Relaxed crystal structures

Li3Ca2SbO6 (C2/m), relaxed in r2SCAN:
{"group": "C2/m", "cell": {"a": 5.714, "b": 9.296, "c": 5.676, "beta": 115.83}, "sites": [["Sb", "2a", 0, 0, 0], ["Li", "4g", 0, 0.3519, 0], ["Ca", "4h", 0, 0.1762, 0.5], ["Li", "2d", 0, 0.5, 0.5], ["O", "4i", 0.7775, 0, 0.1946], ["O", "8j", 0.2309, 0.1495, 0.2462]]}

CaInO2Cl (C2/m), relaxed in r2SCAN:
{"group": "C2/m", "cell": {"a": 11.108, "b": 3.969, "c": 8.469, "beta": 103.32}, "sites": [["Ca", "4i", 0.1174, 0, 0.2988], ["In", "4i", 0.3662, 0, 0.0226], ["O", "4i", 0.184, 0, 0.059], ["O", "4i", 0.4627, 0, 0.8194], ["Cl", "4i", 0.1663, 0, 0.634]]}

Ca3Al2O6 (C2/m), relaxed in r2SCAN:
{"group": "C2/m", "cell": {"a": 6.426, "b": 10.178, "c": 5.097, "beta": 87.72}, "sites": [["Ca", "2d", 0, 0.5, 0.5], ["Ca", "4h", 0, 0.1928, 0.5], ["Al", "4i", 0.1761, 0, 0.8785], ["O", "4i", 0.0989, 0, 0.217], ["O", "8j", 0.2923, 0.1381, 0.7237]]}
